Relaxed crystal structures

MgMn5Cr(PO4)6 (P1), relaxed in r2SCAN+U:
{"group": "P1", "cell": {"a": 8.319, "b": 8.612, "c": 8.6, "alpha": 60.47, "beta": 60.36, "gamma": 87.6}, "sites": [["Mg", "1a", -0.0014, 0.0025, -0.0067], ["Mn", "1a", 0.1919, 0.7811, 0.2098], ["Mn", "1a", 0.2599, 0.1635, 0.4612], ["Mn", "1a", 0.3196, 0.4903, 0.7919], ["Mn", "1a", 0.7417, 0.606, 0.5185], ["Mn", "1a", 0.8034, 0.9689, 0.7966], ["Cr", "1a", 0.6781, 0.2813, 0.2157], ["P", "1a", 0.008, 0.0964, 0.2955], ["P", "1a", 0.476, 0.1729, 0.71], ["P", "1a", 0.505, 0.5913, -0.0086], ["P", "1a", 0.5258, 0.8966, 0.2775], ["P", "1a", 1.0093, 0.393, 0.7105], ["P", "1a", 0.989, 0.6658, 0.0138], ["O", "1a", -0.0058, 0.8619, 0.8435], ["O", "1a", 0.0436, 0.2151, 0.7039], ["O", "1a", 0.0114, 0.0674, 0.4871], ["O", "1a", 0.1832, 0.2473, 0.0949], ["O", "1a", 0.1759, 0.6342, 0.8886], ["O", "1a", 0.1936, 0.4828, 0.6663], ["O", "1a", 0.2774, 0.0421, 0.9013], ["O", "1a", 0.3284, 0.6526, 0.0921], ["O", "1a", 0.3605, 0.8428, 0.268], ["O", "1a", 0.4827, 0.4026, 0.1751], ["O", "1a", 0.4841, 0.2022, 0.5147], ["O", "1a", 0.4954, 0.0614, 0.3061], ["O", "1a", 0.5054, 0.3641, 0.6818], ["O", "1a", 0.5113, 0.5619, 0.8248], ["O", "1a", 0.5429, 0.7386, 0.4532], ["O", "1a", 0.6366, 0.0956, 0.7325], ["O", "1a", 0.6926, 0.7281, 0.8727], ["O", "1a", 0.721, 0.9594, 0.0655], ["O", "1a", 0.8196, 0.127, 0.3174], ["O", "1a", 0.837, 0.3332, 0.9289], ["O", "1a", 0.8123, 0.5104, 0.1477], ["O", "1a", 0.9774, 0.5279, 0.534], ["O", "1a", 0.986, 0.7167, 0.1688], ["O", "1a", 1.0037, 0.9089, 0.3031]]}

MnCrO2 (I-42d), relaxed in r2SCAN+U:
{"group": "I-42d", "cell": {"a": 5.279, "c": 6.908}, "sites": [["Mn", "4a", 0, 0, 0], ["Cr", "4b", 0, 0, 0.5], ["O", "8d", 0.2529, 0.25, 0.125]]}

Mn7CrO8 (P42/mmc), relaxed in r2SCAN+U:
{"group": "P4_2/mmc", "cell": {"a": 3.223, "c": 40.077}, "sites": [["Cr", "2a", 0, 0, 0], ["Mn", "4h", 0.5, 0.5, 0.0627], ["Mn", "4g", 0, 0, 0.1251], ["Mn", "4h", 0.5, 0.5, 0.1876], ["Mn", "2e", 0, 0, 0.25], ["O", "4i", 0.5, 0, 0.0317], ["O", "4i", 0, 0.5, 0.0939], ["O", "4i", 0.5, 0, 0.1564], ["O", "4i", 0, 0.5, 0.2188]]}

Mn5CrO6 (P42/mmc), relaxed in r2SCAN+U:
{"group": "P4_2/mmc", "cell": {"a": 3.2, "c": 30.311}, "sites": [["Cr", "2a", 0, 0, 0], ["Mn", "4h", 0.5, 0.5, 0.0834], ["Mn", "4g", 0, 0, 0.1667], ["Mn", "2f", 0.5, 0.5, 0.25], ["O", "4i", 0.5, 0, 0.0421], ["O", "4i", 0, 0.5, 0.125], ["O", "4i", 0.5, 0, 0.2083]]}

Mn6CrO7 (P42/mmc), relaxed in r2SCAN+U:
{"group": "P4_2/mmc", "cell": {"a": 3.214, "c": 35.183}, "sites": [["Cr", "2c", 0, 0.5, 0], ["Mn", "4i", 0.5, 0, 0.0716], ["Mn", "4i", 0, 0.5, 0.1429], ["Mn", "4i", 0.5, 0, 0.2143], ["O", "4h", 0.5, 0.5, 0.0362], ["O", "4g", 0, 0, 0.1072], ["O", "4h", 0.5, 0.5, 0.1786], ["O", "2e", 0, 0, 0.25]]}

Mn6CrO7 (C2/m), relaxed in r2SCAN+U:
{"group": "C2/m", "cell": {"a": 10.407, "b": 3.063, "c": 9.715, "beta": 97.99}, "sites": [["Cr", "2a", 0, 0, 0], ["Mn", "4i", 0.2806, 0, 0.1462], ["Mn", "4i", 0.5631, 0, 0.2878], ["Mn", "4i", 0.8545, 0, 0.4312], ["O", "4i", 0.1338, 0.5, 0.0638], ["O", "4i", 0.417, 0.5, 0.2253], ["O", "4i", 0.7071, 0.5, 0.3555], ["O", "2d", 0, 0.5, 0.5]]}

Mn6CrO7 (P-4m2), relaxed in r2SCAN+U:
{"group": "P-4m2", "cell": {"a": 3.211, "c": 35.237}, "sites": [["Cr", "2g", 0, 0.5, 0.036], ["Mn", "2g", 0.5, 0, 0.1076], ["Mn", "2g", 0, 0.5, 0.1789], ["Mn", "2g", 0.5, 0, 0.2503], ["Mn", "2g", 0, 0.5, 0.3216], ["Mn", "2g", 0.5, 0, 0.393], ["Mn", "2g", 0, 0.5, 0.4643], ["O", "1a", 0, 0, 0], ["O", "2e", 0, 0, 0.0723], ["O", "2f", 0.5, 0.5, 0.1433], ["O", "2e", 0, 0, 0.2146], ["O", "2f", 0.5, 0.5, 0.286], ["O", "2e", 0, 0, 0.3573], ["O", "2f", 0.5, 0.5, 0.4287], ["O", "1d", 0, 0, 0.5]]}
